Relaxed surfaces of CuTe (P-3m1)

Miller indices refer to the conventional cell with roughly a = 4.0 Å, c = 13.7 Å. A slab's termination, or an adsorbate's site, needn't be the most stable one. Unless it was free, the lattice is the bulk crystal's, which may come from another functional.

A (0001) slab (4 Cu and 4 Te atoms), relaxed in RPBE:
8
Lattice="3.9388 0 0 -1.9694 3.4111 0 0 0 25.5077" pbc="T T F"
Te 0 2.274 6.906
Cu 1.969 1.137 8.109
Te 1.969 1.137 10.786
Cu 0 2.274 12.046
Cu 1.969 1.137 13.461
Te 0 2.274 14.722
Cu 0 2.274 17.399
Te 1.969 1.137 18.602

A (0001) slab with CO added as an adsorbate (1 C, 12 Cu, 1 O and 12 Te atoms), relaxed in RPBE with the first 18 atoms held:
26
Lattice="0 6.8222 0 -5.9082 3.4111 0 0 0 25.5077" pbc="T T F"
Te -3.939 2.274 5.656
Te 0 2.274 5.656
Te -1.969 5.685 5.656
Cu -1.969 1.137 6.859
Cu -3.939 4.548 6.859
Cu 0 4.548 6.859
Te -1.969 1.137 9.536
Te -3.939 4.548 9.536
Te 0 4.548 9.536
Cu -3.939 2.274 10.796
Cu 0 2.274 10.796
Cu -1.969 5.685 10.796
Cu -1.969 1.137 12.211
Cu -3.939 4.548 12.211
Cu 0 4.548 12.211
Te -3.939 2.274 13.472
Te 0 2.274 13.472
Te -1.969 5.685 13.472
Cu -0.001 1.647 16.224
Cu -4.485 2.59 16.225
Cu -1.424 6 16.224
Te -2.381 1.375 17.328
Te 0 4.075 17.33
Te -3.529 4.788 17.329
C -0.068 0.848 21.417
O -0.12 1.729 22.138

A (0001) slab with CO added as an adsorbate (1 C, 12 Cu, 1 O and 12 Te atoms), relaxed in RPBE with the first 18 atoms held:
26
Lattice="0 6.8222 0 -5.9082 3.4111 0 0 0 25.5077" pbc="T T F"
Te -3.939 2.274 5.656
Te 0 2.274 5.656
Te -1.969 5.685 5.656
Cu -1.969 1.137 6.859
Cu -3.939 4.548 6.859
Cu 0 4.548 6.859
Te -1.969 1.137 9.536
Te -3.939 4.548 9.536
Te 0 4.548 9.536
Cu -3.939 2.274 10.796
Cu 0 2.274 10.796
Cu -1.969 5.685 10.796
Cu -1.969 1.137 12.211
Cu -3.939 4.548 12.211
Cu 0 4.548 12.211
Te -3.939 2.274 13.472
Te 0 2.274 13.472
Te -1.969 5.685 13.472
Cu -0.105 2.127 16.101
Cu -1.912 5.84 16.106
Te -2.091 1.208 17.581
Te -0.543 4.176 17.581
Te -3.9 5.179 17.59
Cu -4.239 2.465 18.193
C -4.973 9.64 19.879
O -5.363 9.834 20.94

A (0001) slab with CO added as an adsorbate (1 C, 12 Cu, 1 O and 12 Te atoms), relaxed in RPBE with the first 18 atoms held:
26
Lattice="0 6.8222 0 -5.9082 3.4111 0 0 0 25.5077" pbc="T T F"
Te -3.939 2.274 5.656
Te 0 2.274 5.656
Te -1.969 5.685 5.656
Cu -1.969 1.137 6.859
Cu -3.939 4.548 6.859
Cu 0 4.548 6.859
Te -1.969 1.137 9.536
Te -3.939 4.548 9.536
Te 0 4.548 9.536
Cu -3.939 2.274 10.796
Cu 0 2.274 10.796
Cu -1.969 5.685 10.796
Cu -1.969 1.137 12.211
Cu -3.939 4.548 12.211
Cu 0 4.548 12.211
Te -3.939 2.274 13.472
Te 0 2.274 13.472
Te -1.969 5.685 13.472
Cu -1.895 5.704 16.069
Cu -3.917 9.027 16.069
Te -3.504 4.299 17.646
Te -2.558 7.613 17.739
Te -5.9 8.657 17.741
Cu -1.509 3.152 18.729
C -0.582 2.637 20.264
O -0.004 2.342 21.21

A (0001) slab (12 Cu and 12 Te atoms), relaxed in RPBE with the first 18 atoms held:
24
Lattice="0 6.8222 0 -5.9082 3.4111 0 0 0 25.5077" pbc="T T F"
Te -3.939 2.274 5.656
Te 0 2.274 5.656
Te -1.969 5.685 5.656
Cu -1.969 1.137 6.859
Cu -3.939 4.548 6.859
Cu 0 4.548 6.859
Te -1.969 1.137 9.536
Te -3.939 4.548 9.536
Te 0 4.548 9.536
Cu -3.939 2.274 10.796
Cu 0 2.274 10.796
Cu -1.969 5.685 10.796
Cu -1.969 1.137 12.211
Cu -3.939 4.548 12.211
Cu 0 4.548 12.211
Te -3.939 2.274 13.472
Te 0 2.274 13.472
Te -1.969 5.685 13.472
Cu -0.001 1.647 16.224
Cu -4.485 2.59 16.225
Cu -1.424 6 16.224
Te -2.381 1.375 17.328
Te 0 4.075 17.33
Te -3.529 4.788 17.329

A (0001) slab with CO2H added as an adsorbate (1 C, 12 Cu, 1 H, 2 O and 12 Te atoms), relaxed in RPBE with the first 18 atoms held:
28
Lattice="0 6.8222 0 -5.9082 3.4111 0 0 0 25.5077" pbc="T T F"
Te -3.939 2.274 5.656
Te 0 2.274 5.656
Te -1.969 5.685 5.656
Cu -1.969 1.137 6.859
Cu -3.939 4.548 6.859
Cu 0 4.548 6.859
Te -1.969 1.137 9.536
Te -3.939 4.548 9.536
Te 0 4.548 9.536
Cu -3.939 2.274 10.796
Cu 0 2.274 10.796
Cu -1.969 5.685 10.796
Cu -1.969 1.137 12.211
Cu -3.939 4.548 12.211
Cu 0 4.548 12.211
Te -3.939 2.274 13.472
Te 0 2.274 13.472
Te -1.969 5.685 13.472
Cu -2.065 5.506 16.116
Cu -5.684 5.763 16.134
Cu -4.105 9.17 16.121
Te -1.939 1.149 16.857
Te -0.058 4.559 17.377
Te -3.946 4.492 17.478
H -0.848 2.617 19.161
C -2.037 7.92 19.162
O -2.718 7.097 19.704
O -1.313 2.025 19.796
